Relaxed structures from a DFT study of O on Se's site beside a vacancy of Se across the layer in free-standing monolayer 2H-WSe2

They can include metastable forms and reference structures, such as a clean host or a free molecule. Learned potentials proposed many of the starting structures, and made any amorphous part.

A slab (OSe70W36, charge +2), relaxed in HSE06:
107
Lattice="19.7233 0 0 -9.8616 17.0809 0 0 0 19" pbc="T T F"
Se 3.249 1.918 7.824
Se 6.571 1.9 7.833
Se 9.862 1.899 7.843
Se 13.152 1.9 7.833
Se 16.474 1.919 7.823
Se -1.643 4.701 7.823
Se 1.642 4.699 7.824
Se 4.937 4.748 7.841
Se 8.22 4.745 7.835
Se 11.503 4.745 7.835
Se 14.786 4.748 7.842
Se -3.288 7.587 7.833
Se 3.288 7.586 7.833
Se 6.576 7.593 7.835
Se 9.862 7.591 7.839
Se 13.147 7.593 7.835
Se -4.932 10.438 7.843
Se -1.643 10.431 7.842
Se 1.643 10.431 7.842
Se 4.932 10.437 7.843
Se 8.217 10.436 7.834
Se 11.506 10.436 7.834
Se -6.578 13.287 7.832
Se -3.293 13.289 7.842
Se 0 13.285 7.847
Se 3.293 13.289 7.842
Se 6.579 13.287 7.833
Se 9.862 13.278 7.841
Se -1.65 16.135 7.842
Se 1.65 16.135 7.842
Se -8.255 16.156 7.824
Se 8.257 16.156 7.824
Se 0 7.557 7.853
Se -4.959 16.148 7.853
Se 4.96 16.148 7.853
W 3.227 0.035 9.502
W 6.566 0.013 9.502
W 9.862 0 9.504
W 13.158 0.013 9.502
W 16.497 0.036 9.502
W 4.918 2.838 9.493
W 14.805 2.838 9.494
W 1.656 2.852 9.5
W 8.21 2.851 9.501
W 11.513 2.851 9.501
W 18.065 2.855 9.5
W 0 5.622 9.502
W -3.273 5.687 9.494
W 3.273 5.686 9.494
W 6.582 5.697 9.499
W 9.861 5.691 9.501
W 13.141 5.698 9.499
W -1.651 8.525 9.502
W 1.651 8.525 9.502
W 4.93 8.531 9.501
W 8.216 8.541 9.501
W 11.507 8.542 9.501
W 14.793 8.531 9.501
W -3.287 11.387 9.504
W 0 11.379 9.505
W 3.288 11.387 9.504
W 6.582 11.392 9.501
W 9.862 11.379 9.499
W 13.141 11.392 9.501
W -8.217 14.249 9.493
W -4.947 14.235 9.502
W -1.651 14.238 9.505
W 1.651 14.238 9.505
W 4.947 14.235 9.502
W 8.217 14.249 9.493
W 9.863 17.069 9.499
O -0.001 1.9 10.003
Se 4.932 4.745 11.15
Se 14.791 4.745 11.15
Se 9.862 13.284 11.149
Se 3.245 1.926 11.176
Se 6.566 1.905 11.167
Se 9.862 1.901 11.161
Se 13.158 1.905 11.167
Se 16.477 1.926 11.177
Se -1.648 4.694 11.177
Se 1.647 4.692 11.176
Se 8.219 4.746 11.166
Se 11.504 4.746 11.166
Se -3.289 7.58 11.167
Se 0 7.557 11.151
Se 3.289 7.579 11.167
Se 6.576 7.591 11.166
Se 9.861 7.591 11.162
Se 13.147 7.592 11.166
Se -4.934 10.436 11.161
Se -1.645 10.429 11.166
Se 1.645 10.429 11.166
Se 4.934 10.436 11.161
Se 8.219 10.437 11.166
Se 11.504 10.437 11.166
Se -6.585 13.289 11.167
Se -3.296 13.288 11.166
Se 0 13.285 11.163
Se 3.296 13.288 11.166
Se 6.586 13.289 11.167
Se -4.96 16.148 11.151
Se -1.651 16.137 11.166
Se 1.651 16.137 11.166
Se 4.96 16.149 11.151
Se -8.264 16.155 11.175
Se 8.265 16.155 11.175

A slab (OSe70W36, charge +1, net moment 1 μB), relaxed in HSE06:
107
Lattice="19.7233 0 0 -9.8616 17.0809 0 0 0 19" pbc="T T F"
Se 3.17 1.906 7.848
Se 6.537 1.898 7.838
Se 9.86 1.901 7.839
Se 13.19 1.904 7.838
Se 16.558 1.905 7.848
Se 1.592 4.634 7.846
Se 4.906 4.731 7.831
Se 8.212 4.742 7.834
Se 11.515 4.738 7.834
Se 14.813 4.731 7.835
Se -0.003 7.549 7.843
Se -3.27 7.553 7.837
Se 3.273 7.556 7.839
Se 6.569 7.583 7.833
Se 9.86 7.591 7.833
Se 13.159 7.588 7.834
Se -4.935 10.436 7.839
Se -1.642 10.426 7.841
Se 1.646 10.422 7.84
Se 4.932 10.436 7.84
Se 8.221 10.448 7.833
Se 11.506 10.445 7.834
Se -6.595 13.318 7.838
Se -3.297 13.288 7.841
Se -0.001 13.285 7.841
Se 3.301 13.293 7.839
Se 6.6 13.315 7.839
Se 9.86 13.311 7.832
Se -1.653 16.141 7.841
Se 1.657 16.136 7.84
Se -8.282 16.228 7.85
Se -4.967 16.151 7.839
Se 4.967 16.154 7.846
Se 8.288 16.233 7.846
Se -1.59 4.638 7.85
W 3.245 0.026 9.509
W 6.548 0.002 9.499
W 9.866 0.002 9.498
W 13.17 0.012 9.5
W 16.49 0.027 9.51
W 0.001 0.224 9.501
W -1.453 2.736 9.505
W 1.445 2.732 9.499
W 4.881 2.847 9.498
W 8.199 2.847 9.495
W 11.523 2.841 9.496
W 14.85 2.845 9.5
W -3.261 5.646 9.499
W 0.005 5.637 9.51
W 3.258 5.647 9.498
W 6.558 5.682 9.494
W 9.865 5.689 9.494
W 13.16 5.688 9.495
W -4.915 8.526 9.496
W -1.641 8.517 9.5
W 1.636 8.514 9.499
W 4.925 8.525 9.495
W 8.214 8.544 9.494
W 11.508 8.539 9.494
W -6.582 11.405 9.496
W -3.291 11.382 9.498
W 0.005 11.379 9.499
W 3.287 11.389 9.498
W 6.582 11.4 9.496
W 9.864 11.403 9.495
W -1.651 14.24 9.499
W 1.65 14.234 9.499
W 4.952 14.249 9.499
W -4.946 14.252 9.499
W 8.245 14.285 9.499
W 11.479 14.276 9.498
O -0.004 1.898 10.664
Se 3.18 1.918 11.162
Se 6.54 1.902 11.156
Se 9.86 1.903 11.153
Se 13.186 1.907 11.158
Se 16.545 1.917 11.169
Se -1.606 4.643 11.167
Se 1.608 4.636 11.165
Se 4.908 4.732 11.16
Se 8.212 4.744 11.155
Se 11.514 4.739 11.156
Se 14.81 4.733 11.159
Se -3.275 7.555 11.159
Se -0.003 7.558 11.162
Se 3.278 7.558 11.156
Se 6.571 7.583 11.155
Se 9.86 7.591 11.154
Se 13.157 7.588 11.155
Se -4.937 10.435 11.154
Se -1.643 10.427 11.157
Se 1.647 10.423 11.158
Se 4.934 10.435 11.153
Se 8.222 10.447 11.156
Se 11.505 10.443 11.155
Se -6.596 13.313 11.157
Se -3.297 13.287 11.156
Se -0.002 13.285 11.158
Se 3.301 13.291 11.158
Se 6.601 13.309 11.157
Se 9.86 13.308 11.159
Se -4.959 16.146 11.165
Se -1.651 16.141 11.157
Se 1.655 16.137 11.158
Se 4.959 16.149 11.159
Se -8.287 16.213 11.163
Se 8.294 16.217 11.168

A slab (OSe70W36, charge +1, net moment 1 μB), relaxed in HSE06:
107
Lattice="19.7233 0 0 -9.8616 17.0809 0 0 0 19" pbc="T T F"
Se 3.199 1.911 7.843
Se 6.549 1.9 7.836
Se 9.861 1.899 7.839
Se 13.173 1.901 7.836
Se 16.523 1.911 7.843
Se -1.613 4.662 7.843
Se 1.612 4.662 7.843
Se 4.92 4.738 7.834
Se 8.214 4.742 7.832
Se 11.509 4.742 7.832
Se 14.802 4.738 7.834
Se -3.278 7.568 7.836
Se 0 7.552 7.847
Se 3.277 7.568 7.836
Se 6.57 7.589 7.832
Se 9.861 7.591 7.833
Se 13.152 7.589 7.832
Se -4.933 10.437 7.839
Se -1.644 10.427 7.841
Se 1.643 10.427 7.841
Se 4.932 10.437 7.839
Se 8.218 10.442 7.832
Se 11.505 10.442 7.832
Se -6.59 13.305 7.836
Se -3.297 13.29 7.841
Se 0 13.285 7.843
Se 3.296 13.29 7.841
Se 6.589 13.305 7.836
Se 9.861 13.297 7.834
Se -1.653 16.137 7.841
Se 1.652 16.137 7.841
Se -8.274 16.2 7.843
Se -4.965 16.151 7.847
Se 4.964 16.151 7.847
Se 8.273 16.2 7.843
W 3.235 0.03 9.508
W 6.556 0.009 9.5
W 9.861 0.002 9.499
W 13.166 0.009 9.499
W 16.488 0.03 9.508
W -0.001 0.127 9.508
W -1.533 2.782 9.507
W 1.532 2.782 9.508
W 4.892 2.844 9.495
W 8.205 2.847 9.496
W 11.518 2.847 9.496
W 14.83 2.844 9.495
W -0.001 5.633 9.508
W -3.267 5.662 9.495
W 3.266 5.661 9.495
W 6.569 5.69 9.494
W 9.861 5.691 9.494
W 13.154 5.69 9.494
W -4.925 8.529 9.496
W -1.643 8.52 9.499
W 1.643 8.52 9.5
W 4.925 8.529 9.496
W 8.216 8.541 9.494
W 11.507 8.541 9.494
W -6.582 11.398 9.496
W -3.29 11.386 9.499
W 0 11.38 9.5
W 3.289 11.386 9.499
W 6.581 11.397 9.496
W 9.861 11.393 9.494
W -4.948 14.244 9.5
W -1.65 14.237 9.501
W 1.649 14.237 9.5
W 4.947 14.244 9.5
W -8.236 14.267 9.495
W 8.235 14.267 9.495
O -0.001 1.897 10.456
Se 3.211 1.921 11.168
Se 6.551 1.905 11.158
Se 9.861 1.902 11.154
Se 13.172 1.905 11.158
Se 16.512 1.921 11.168
Se -1.627 4.667 11.168
Se 1.626 4.667 11.168
Se 4.921 4.739 11.154
Se 8.214 4.744 11.156
Se 11.508 4.744 11.156
Se 14.801 4.739 11.153
Se -3.283 7.567 11.158
Se 0 7.561 11.158
Se 3.282 7.567 11.158
Se 6.572 7.588 11.156
Se 9.861 7.591 11.154
Se 13.15 7.588 11.156
Se -4.935 10.435 11.154
Se -1.646 10.427 11.159
Se 1.645 10.427 11.159
Se 4.935 10.435 11.154
Se 8.219 10.441 11.156
Se 11.504 10.441 11.156
Se -6.593 13.301 11.158
Se -3.298 13.288 11.159
Se 0 13.285 11.159
Se 3.297 13.288 11.159
Se 6.592 13.301 11.158
Se 9.861 13.296 11.154
Se -4.957 16.146 11.158
Se -1.652 16.138 11.159
Se 1.651 16.138 11.159
Se 4.956 16.146 11.158
Se -8.277 16.185 11.168
Se 8.276 16.185 11.168

A slab (OSe70W36), relaxed in HSE06:
107
Lattice="19.7233 0 0 -9.8616 17.0809 0 0 0 19" pbc="T T F"
Se 6.535 1.902 7.841
Se 9.862 1.901 7.84
Se 13.188 1.902 7.841
Se 4.909 4.732 7.836
Se 8.21 4.74 7.835
Se 11.513 4.741 7.835
Se 14.814 4.732 7.836
Se 0 7.55 7.845
Se -3.271 7.555 7.841
Se 3.271 7.555 7.841
Se 6.567 7.587 7.835
Se 9.862 7.591 7.833
Se 13.156 7.586 7.835
Se -4.933 10.437 7.839
Se -1.644 10.425 7.841
Se 1.644 10.425 7.841
Se 4.933 10.437 7.839
Se 8.219 10.447 7.835
Se 11.505 10.447 7.835
Se -6.598 13.317 7.841
Se -3.299 13.291 7.841
Se 0 13.285 7.841
Se 3.299 13.291 7.841
Se 6.598 13.317 7.841
Se 9.862 13.31 7.836
Se -1.655 16.139 7.841
Se 1.655 16.139 7.841
Se -4.967 16.152 7.845
Se 4.967 16.152 7.845
Se 3.168 1.906 7.852
Se 16.555 1.906 7.852
Se -1.591 4.636 7.852
Se 1.591 4.637 7.852
Se -8.285 16.231 7.852
Se 8.285 16.231 7.852
W 3.239 0.027 9.511
W 6.552 0.007 9.499
W 9.862 0.003 9.497
W 13.171 0.007 9.5
W 16.484 0.027 9.511
W 0.001 0.224 9.505
W -1.45 2.734 9.506
W 1.449 2.735 9.505
W 4.876 2.847 9.5
W 8.201 2.845 9.495
W 11.522 2.845 9.495
W 14.847 2.847 9.5
W -3.26 5.646 9.5
W 0 5.638 9.511
W 3.26 5.646 9.5
W 6.562 5.686 9.495
W 9.862 5.691 9.493
W 13.161 5.686 9.495
W -4.921 8.527 9.495
W -1.639 8.517 9.499
W 1.639 8.517 9.499
W 4.921 8.527 9.495
W 8.216 8.542 9.493
W 11.508 8.542 9.493
W -6.581 11.403 9.495
W -3.29 11.386 9.497
W 0 11.38 9.498
W 3.29 11.386 9.497
W 6.581 11.403 9.495
W 9.862 11.401 9.495
W -4.948 14.25 9.499
W -1.65 14.237 9.498
W 1.65 14.237 9.498
W 4.949 14.25 9.499
W -8.245 14.281 9.5
W 8.246 14.281 9.5
O 0 1.897 10.667
Se 3.179 1.918 11.166
Se 6.54 1.905 11.155
Se 9.862 1.902 11.152
Se 13.183 1.905 11.156
Se 16.543 1.918 11.167
Se -1.607 4.641 11.166
Se 1.607 4.641 11.167
Se 4.913 4.734 11.158
Se 8.212 4.742 11.153
Se 11.511 4.742 11.154
Se 14.81 4.734 11.159
Se -3.276 7.558 11.156
Se 0 7.561 11.16
Se 3.277 7.558 11.155
Se 6.569 7.587 11.153
Se 9.862 7.591 11.152
Se 13.154 7.587 11.154
Se -4.935 10.436 11.152
Se -1.645 10.427 11.155
Se 1.645 10.427 11.155
Se 4.935 10.436 11.152
Se 8.219 10.445 11.153
Se 11.504 10.444 11.154
Se -6.598 13.311 11.155
Se -3.298 13.289 11.155
Se 0 13.285 11.155
Se 3.298 13.289 11.156
Se 6.598 13.311 11.156
Se 9.862 13.306 11.159
Se -4.957 16.147 11.161
Se -1.652 16.139 11.156
Se 1.652 16.139 11.156
Se 4.957 16.147 11.161
Se -8.289 16.215 11.166
Se 8.29 16.215 11.166

A slab (OSe70W36, charge +2), relaxed in rev-vdW-DF2:
107
Lattice="19.8263 0 0 -9.9132 17.1701 0 0 0 19" pbc="T T F"
Se 3.262 1.932 7.807
Se 6.601 1.916 7.817
Se 9.914 1.913 7.825
Se 13.227 1.916 7.82
Se 16.565 1.932 7.811
Se -1.652 4.719 7.81
Se 1.652 4.72 7.807
Se 4.957 4.77 7.832
Se 8.263 4.772 7.821
Se 11.565 4.771 7.822
Se 14.869 4.769 7.836
Se -3.307 7.619 7.819
Se 0 7.603 7.828
Se 3.308 7.62 7.817
Se 6.612 7.631 7.82
Se 9.914 7.631 7.826
Se 13.215 7.63 7.823
Se -4.961 10.49 7.825
Se -1.654 10.483 7.82
Se 1.654 10.484 7.819
Se 4.961 10.491 7.825
Se 8.262 10.491 7.822
Se 11.564 10.49 7.822
Se -6.62 13.357 7.818
Se -3.313 13.357 7.819
Se 0.001 13.354 7.822
Se 3.314 13.358 7.82
Se 6.62 13.358 7.819
Se 9.913 13.353 7.835
Se -8.304 16.24 7.809
Se -4.98 16.229 7.827
Se -1.658 16.222 7.819
Se 1.66 16.222 7.821
Se 4.981 16.23 7.83
Se 8.303 16.24 7.811
O 0 1.907 8.891
W 0 0.012 9.496
W 3.25 0.031 9.494
W 6.598 0.013 9.5
W 9.913 0.002 9.502
W 13.228 0.013 9.503
W 16.577 0.031 9.498
W -1.641 2.855 9.498
W 1.642 2.856 9.493
W 4.942 2.854 9.508
W 8.254 2.866 9.504
W 11.573 2.866 9.506
W 14.885 2.854 9.512
W -3.29 5.714 9.511
W 0 5.66 9.496
W 3.291 5.714 9.508
W 6.615 5.727 9.506
W 9.913 5.722 9.507
W 13.212 5.726 9.509
W -1.658 8.569 9.502
W 1.659 8.569 9.501
W 4.957 8.576 9.504
W 8.26 8.585 9.507
W 11.567 8.585 9.508
W 14.87 8.576 9.506
W -3.306 11.445 9.502
W 0 11.439 9.5
W 3.306 11.445 9.502
W 9.913 11.44 9.508
W 6.617 11.451 9.506
W 13.21 11.451 9.506
W -8.262 14.324 9.51
W -4.973 14.311 9.501
W -1.659 14.312 9.499
W 1.659 14.312 9.5
W 4.974 14.311 9.503
W 8.262 14.324 9.511
Se 3.256 1.926 11.188
Se 6.601 1.911 11.189
Se 9.913 1.909 11.184
Se 13.225 1.911 11.192
Se 16.571 1.926 11.192
Se -1.643 4.718 11.191
Se 1.644 4.718 11.188
Se 4.96 4.771 11.182
Se 8.262 4.769 11.191
Se 11.564 4.77 11.193
Se 14.867 4.771 11.186
Se -3.303 7.623 11.191
Se 0.001 7.596 11.171
Se 3.304 7.622 11.189
Se 6.609 7.631 11.191
Se 9.913 7.631 11.19
Se 13.217 7.632 11.193
Se -4.958 10.492 11.184
Se -1.652 10.484 11.182
Se 1.652 10.484 11.181
Se 4.958 10.491 11.183
Se 8.261 10.491 11.193
Se 11.566 10.491 11.193
Se -6.615 13.359 11.191
Se -3.311 13.359 11.181
Se 0 13.354 11.178
Se 3.311 13.358 11.182
Se 6.615 13.358 11.192
Se 9.914 13.351 11.185
Se -8.3 16.249 11.189
Se -4.986 16.234 11.17
Se -1.66 16.22 11.181
Se 1.659 16.22 11.183
Se 4.986 16.233 11.173
Se 8.302 16.249 11.191

A slab (OSe70W36, charge +1, net moment 1 μB), relaxed in rev-vdW-DF2:
107
Lattice="19.8263 0 0 -9.9132 17.1701 0 0 0 19" pbc="T T F"
Se 3.186 1.917 7.826
Se 6.571 1.912 7.818
Se 9.914 1.911 7.822
Se 13.256 1.912 7.82
Se 16.64 1.917 7.828
Se -1.602 4.662 7.827
Se 1.601 4.662 7.826
Se 4.934 4.756 7.815
Se 8.253 4.766 7.816
Se 11.574 4.765 7.817
Se 14.892 4.756 7.817
Se -3.289 7.596 7.819
Se 0 7.59 7.822
Se 3.289 7.597 7.818
Se 6.602 7.626 7.816
Se 9.914 7.631 7.816
Se 13.225 7.626 7.817
Se -4.959 10.491 7.821
Se -1.653 10.48 7.822
Se 1.653 10.48 7.821
Se 4.959 10.492 7.821
Se 8.262 10.502 7.816
Se 11.565 10.502 7.817
Se -6.631 13.385 7.819
Se -3.316 13.361 7.822
Se 0 13.355 7.822
Se 3.316 13.361 7.822
Se 6.631 13.386 7.819
Se 9.913 13.381 7.816
Se -4.992 16.237 7.822
Se -1.663 16.223 7.822
Se 1.663 16.223 7.822
Se 4.992 16.237 7.824
Se -8.329 16.314 7.827
Se 8.328 16.314 7.828
W 3.256 0.028 9.507
W 6.586 0.008 9.499
W 9.913 0.002 9.5
W 13.241 0.008 9.501
W 16.571 0.028 9.508
W 0 0.225 9.498
W -1.458 2.749 9.499
W 1.458 2.749 9.498
W 4.903 2.858 9.498
W 8.243 2.859 9.497
W 11.584 2.859 9.498
W 14.924 2.857 9.501
W -3.274 5.679 9.5
W 0 5.667 9.507
W 3.274 5.679 9.498
W 6.595 5.715 9.496
W 9.913 5.72 9.496
W 13.232 5.715 9.498
W -4.945 8.571 9.498
W -1.647 8.561 9.5
W 1.647 8.561 9.499
W 4.945 8.57 9.496
W 8.258 8.587 9.496
W 11.569 8.587 9.497
W -3.306 11.446 9.499
W 0 11.44 9.5
W 3.306 11.446 9.499
W -6.616 11.464 9.497
W 6.616 11.464 9.497
W 9.913 11.463 9.497
W -4.975 14.325 9.499
W -1.659 14.312 9.501
W 1.659 14.312 9.501
W 4.975 14.325 9.5
W -8.284 14.357 9.499
W 8.284 14.357 9.5
O 0 1.908 10.677
Se 3.194 1.927 11.183
Se 6.573 1.915 11.178
Se 9.913 1.913 11.175
Se 13.253 1.915 11.18
Se 16.632 1.927 11.185
Se -1.613 4.664 11.184
Se 1.614 4.664 11.183
Se 4.935 4.757 11.178
Se 8.253 4.767 11.177
Se 11.573 4.767 11.178
Se 14.892 4.757 11.18
Se -3.292 7.597 11.179
Se 0 7.596 11.18
Se 3.293 7.597 11.177
Se 6.602 7.626 11.176
Se 9.913 7.631 11.176
Se 13.224 7.626 11.178
Se -4.961 10.491 11.175
Se -1.654 10.48 11.178
Se 1.654 10.48 11.178
Se 4.961 10.49 11.174
Se 8.262 10.501 11.177
Se 11.564 10.501 11.177
Se -6.632 13.382 11.178
Se -3.316 13.36 11.178
Se 0 13.354 11.179
Se 3.316 13.359 11.179
Se 6.632 13.382 11.179
Se 9.913 13.38 11.179
Se -4.987 16.234 11.18
Se -1.663 16.224 11.178
Se 1.662 16.224 11.179
Se 4.987 16.233 11.181
Se -8.333 16.302 11.184
Se 8.333 16.302 11.185

A slab (OSe70W36), relaxed in rev-vdW-DF2:
107
Lattice="19.8263 0 0 -9.9132 17.1701 0 0 0 19" pbc="T T F"
Se 3.186 1.916 7.828
Se 6.571 1.911 7.82
Se 9.913 1.91 7.821
Se 13.256 1.911 7.823
Se 16.639 1.916 7.831
Se -1.602 4.661 7.83
Se 1.6 4.661 7.828
Se 4.935 4.756 7.815
Se 8.254 4.765 7.816
Se 11.573 4.765 7.818
Se 14.891 4.756 7.819
Se -3.29 7.595 7.821
Se -0.001 7.589 7.823
Se 3.288 7.595 7.819
Se 6.601 7.626 7.815
Se 9.913 7.631 7.815
Se 13.224 7.625 7.818
Se -4.959 10.491 7.821
Se -1.653 10.479 7.822
Se 1.652 10.48 7.822
Se 4.958 10.491 7.82
Se 8.261 10.501 7.817
Se 11.564 10.501 7.817
Se -6.632 13.385 7.821
Se -3.316 13.36 7.822
Se 0 13.354 7.822
Se 3.315 13.361 7.823
Se 6.631 13.385 7.822
Se 9.913 13.379 7.818
Se -4.993 16.236 7.823
Se -1.663 16.222 7.822
Se 1.663 16.222 7.824
Se 4.992 16.236 7.826
Se -8.329 16.313 7.829
Se 8.327 16.313 7.831
W 3.256 0.027 9.507
W 6.586 0.007 9.498
W 9.913 0.002 9.499
W 13.239 0.007 9.501
W 16.57 0.027 9.51
W 0 0.224 9.501
W -1.458 2.748 9.501
W 1.457 2.749 9.499
W 4.902 2.859 9.498
W 8.244 2.858 9.496
W 11.581 2.858 9.498
W 14.924 2.858 9.502
W -3.275 5.677 9.501
W 0 5.667 9.507
W 3.275 5.677 9.498
W 6.596 5.715 9.495
W 9.913 5.72 9.495
W 13.23 5.715 9.498
W -4.946 8.571 9.497
W -1.648 8.561 9.499
W 1.647 8.561 9.498
W 4.945 8.571 9.495
W 8.258 8.586 9.494
W 11.567 8.586 9.495
W -3.307 11.445 9.498
W 0 11.439 9.499
W 3.306 11.444 9.498
W -6.615 11.462 9.496
W 6.614 11.462 9.496
W 9.913 11.461 9.497
W -4.974 14.324 9.498
W -1.658 14.311 9.499
W 1.657 14.311 9.5
W 4.974 14.324 9.501
W -8.286 14.356 9.5
W 8.285 14.356 9.501
O 0 1.908 10.679
Se 3.197 1.927 11.181
Se 6.574 1.914 11.174
Se 9.912 1.912 11.174
Se 13.251 1.914 11.178
Se 16.63 1.927 11.185
Se -1.615 4.666 11.184
Se 1.616 4.665 11.182
Se 4.937 4.758 11.176
Se 8.254 4.766 11.173
Se 11.571 4.766 11.175
Se 14.889 4.758 11.179
Se -3.293 7.598 11.176
Se 0 7.598 11.178
Se 3.293 7.597 11.174
Se 6.603 7.626 11.173
Se 9.912 7.631 11.174
Se 13.223 7.627 11.175
Se -4.961 10.49 11.173
Se -1.654 10.48 11.175
Se 1.653 10.48 11.175
Se 4.96 10.489 11.173
Se 8.261 10.499 11.174
Se 11.564 10.499 11.175
Se -6.632 13.38 11.175
Se -3.316 13.358 11.175
Se -0.001 13.354 11.177
Se 3.315 13.358 11.177
Se 6.631 13.379 11.177
Se 9.913 13.376 11.178
Se -4.985 16.232 11.178
Se -1.663 16.223 11.176
Se 1.661 16.223 11.177
Se 4.984 16.232 11.181
Se -8.332 16.299 11.183
Se 8.332 16.299 11.184

A slab (OSe70W36, charge -1, net moment 1 μB), relaxed in rev-vdW-DF2:
107
Lattice="19.8263 0 0 -9.9132 17.1701 0 0 0 19" pbc="T T F"
Se 3.185 1.891 7.802
Se 6.569 1.905 7.805
Se 9.916 1.909 7.808
Se 13.263 1.915 7.812
Se 16.656 1.944 7.837
Se 1.582 4.649 7.816
Se -1.612 4.682 7.815
Se 4.921 4.749 7.801
Se 8.25 4.762 7.801
Se 11.574 4.766 7.808
Se 14.892 4.759 7.817
Se -3.29 7.599 7.816
Se -0.004 7.595 7.813
Se 3.281 7.594 7.803
Se 6.597 7.624 7.8
Se 9.912 7.63 7.804
Se 13.225 7.627 7.81
Se -4.956 10.491 7.813
Se -1.651 10.481 7.812
Se 1.653 10.484 7.806
Se 4.959 10.493 7.804
Se 8.262 10.502 7.804
Se 11.567 10.501 7.807
Se -6.625 13.381 7.812
Se -3.311 13.358 7.812
Se 0.003 13.355 7.809
Se 3.319 13.364 7.804
Se 6.637 13.392 7.806
Se 9.915 13.382 7.81
Se -4.98 16.226 7.811
Se -1.657 16.22 7.808
Se 1.669 16.225 7.807
Se 5.005 16.245 7.813
Se -8.297 16.297 7.799
Se 8.363 16.325 7.836
W 3.271 0.003 9.496
W 6.593 0.001 9.486
W 9.918 0.001 9.484
W 13.243 0.008 9.486
W 16.579 0.039 9.496
W 0.078 0.208 9.498
W 1.427 2.698 9.453
W -1.47 2.814 9.525
W 4.897 2.848 9.481
W 8.242 2.854 9.48
W 11.583 2.857 9.485
W 14.921 2.863 9.5
W -3.278 5.687 9.5
W -0.019 5.68 9.499
W 3.264 5.676 9.483
W 6.588 5.711 9.477
W 9.909 5.718 9.481
W 13.227 5.719 9.49
W -4.947 8.575 9.49
W -1.646 8.568 9.491
W 1.646 8.568 9.484
W 4.94 8.571 9.477
W 8.254 8.585 9.479
W 11.566 8.586 9.484
W -3.303 11.446 9.489
W 0.003 11.443 9.486
W 3.307 11.449 9.481
W -6.612 11.46 9.487
W 6.613 11.466 9.48
W 9.915 11.46 9.484
W -4.965 14.32 9.49
W -1.652 14.311 9.487
W 1.662 14.313 9.483
W 4.976 14.326 9.483
W -8.276 14.353 9.491
W 8.288 14.356 9.493
O -0.016 1.901 10.664
Se 3.19 1.921 11.157
Se 6.57 1.912 11.159
Se 9.911 1.911 11.157
Se 13.249 1.912 11.167
Se 16.615 1.922 11.188
Se -1.624 4.704 11.201
Se 1.606 4.655 11.154
Se 4.926 4.751 11.154
Se 8.246 4.764 11.156
Se 11.566 4.765 11.162
Se 14.884 4.762 11.175
Se -3.294 7.609 11.171
Se 0.004 7.604 11.17
Se 3.288 7.594 11.158
Se 6.596 7.622 11.154
Se 9.907 7.63 11.158
Se 13.22 7.629 11.166
Se -4.958 10.493 11.165
Se -1.649 10.485 11.167
Se 1.658 10.485 11.161
Se 4.96 10.49 11.153
Se 8.258 10.499 11.157
Se 11.563 10.499 11.164
Se -6.625 13.376 11.167
Se -3.308 13.358 11.166
Se 0.007 13.356 11.163
Se 3.32 13.361 11.159
Se 6.631 13.383 11.162
Se 9.914 13.376 11.166
Se -4.972 16.228 11.173
Se -1.654 16.222 11.163
Se 1.667 16.223 11.161
Se 4.996 16.237 11.161
Se -8.309 16.278 11.188
Se 8.332 16.3 11.172

A slab (OSe70W36, charge -2), relaxed in rev-vdW-DF2:
107
Lattice="19.8263 0 0 -9.9132 17.1701 0 0 0 19" pbc="T T F"
Se 3.163 1.878 7.803
Se 6.565 1.898 7.794
Se 9.917 1.908 7.799
Se 13.271 1.916 7.803
Se -1.612 4.715 7.788
Se 1.557 4.659 7.804
Se 4.899 4.736 7.799
Se 8.242 4.758 7.793
Se 11.573 4.765 7.8
Se 14.893 4.76 7.815
Se -3.289 7.606 7.812
Se -0.005 7.608 7.807
Se 3.274 7.598 7.794
Se 6.59 7.621 7.792
Se 9.91 7.629 7.798
Se 13.225 7.628 7.804
Se -4.956 10.493 7.811
Se -1.651 10.485 7.807
Se 1.654 10.491 7.798
Se 4.959 10.496 7.798
Se 8.261 10.502 7.8
Se 11.567 10.501 7.804
Se -6.622 13.38 7.811
Se -3.31 13.359 7.807
Se 0.007 13.358 7.802
Se 3.325 13.369 7.796
Se 6.642 13.397 7.802
Se 9.917 13.38 7.814
Se -4.978 16.222 7.807
Se -1.652 16.218 7.798
Se 1.675 16.227 7.796
Se -8.286 16.278 7.787
Se 5.017 16.251 7.809
Se 16.684 1.967 7.854
Se 8.393 16.329 7.855
W 1.356 2.687 9.415
W 9.922 0 9.474
W 13.247 0.01 9.478
W 16.589 0.04 9.494
W 0.13 0.178 9.527
W 4.893 2.829 9.477
W 8.238 2.848 9.468
W -1.437 2.883 9.529
W 11.586 2.854 9.475
W 14.921 2.867 9.5
W -3.279 5.697 9.496
W -0.043 5.704 9.498
W 3.245 5.685 9.477
W 6.578 5.706 9.465
W 9.905 5.715 9.471
W 13.226 5.721 9.484
W -4.947 8.576 9.485
W -1.644 8.576 9.488
W 1.645 8.578 9.479
W 4.933 8.572 9.468
W 8.249 8.582 9.471
W 11.565 8.585 9.479
W -3.3 11.449 9.485
W 0.005 11.448 9.48
W -6.612 11.459 9.485
W 3.309 11.454 9.473
W 6.613 11.469 9.475
W 9.915 11.456 9.483
W -8.27 14.344 9.496
W -4.96 14.319 9.489
W -1.648 14.312 9.48
W 1.666 14.316 9.475
W 4.98 14.329 9.477
W 8.291 14.351 9.499
W -6.645 17.143 9.498
W -3.313 17.167 9.48
O -0.034 1.887 10.671
Se 3.181 1.916 11.14
Se 9.911 1.911 11.145
Se 1.598 4.657 11.139
Se 4.91 4.742 11.137
Se 8.238 4.759 11.143
Se 6.588 7.616 11.142
Se 9.903 7.626 11.149
Se 4.958 10.49 11.145
Se 6.568 1.906 11.153
Se 13.25 1.911 11.162
Se 16.624 1.93 11.177
Se -1.636 4.734 11.213
Se 11.563 4.763 11.152
Se 14.881 4.765 11.17
Se -3.296 7.616 11.168
Se 0.006 7.618 11.173
Se 3.282 7.596 11.153
Se 13.218 7.629 11.161
Se -4.957 10.493 11.16
Se -1.646 10.491 11.163
Se 1.66 10.493 11.156
Se 8.254 10.494 11.151
Se 11.563 10.495 11.161
Se -6.617 13.37 11.168
Se -3.302 13.36 11.163
Se 0.012 13.361 11.155
Se 3.323 13.366 11.152
Se 6.629 13.382 11.161
Se 9.915 13.368 11.17
Se -8.284 16.249 11.213
Se -4.964 16.227 11.173
Se -1.647 16.222 11.156
Se 1.671 16.226 11.152
Se 5.003 16.243 11.154
Se 8.332 16.295 11.175
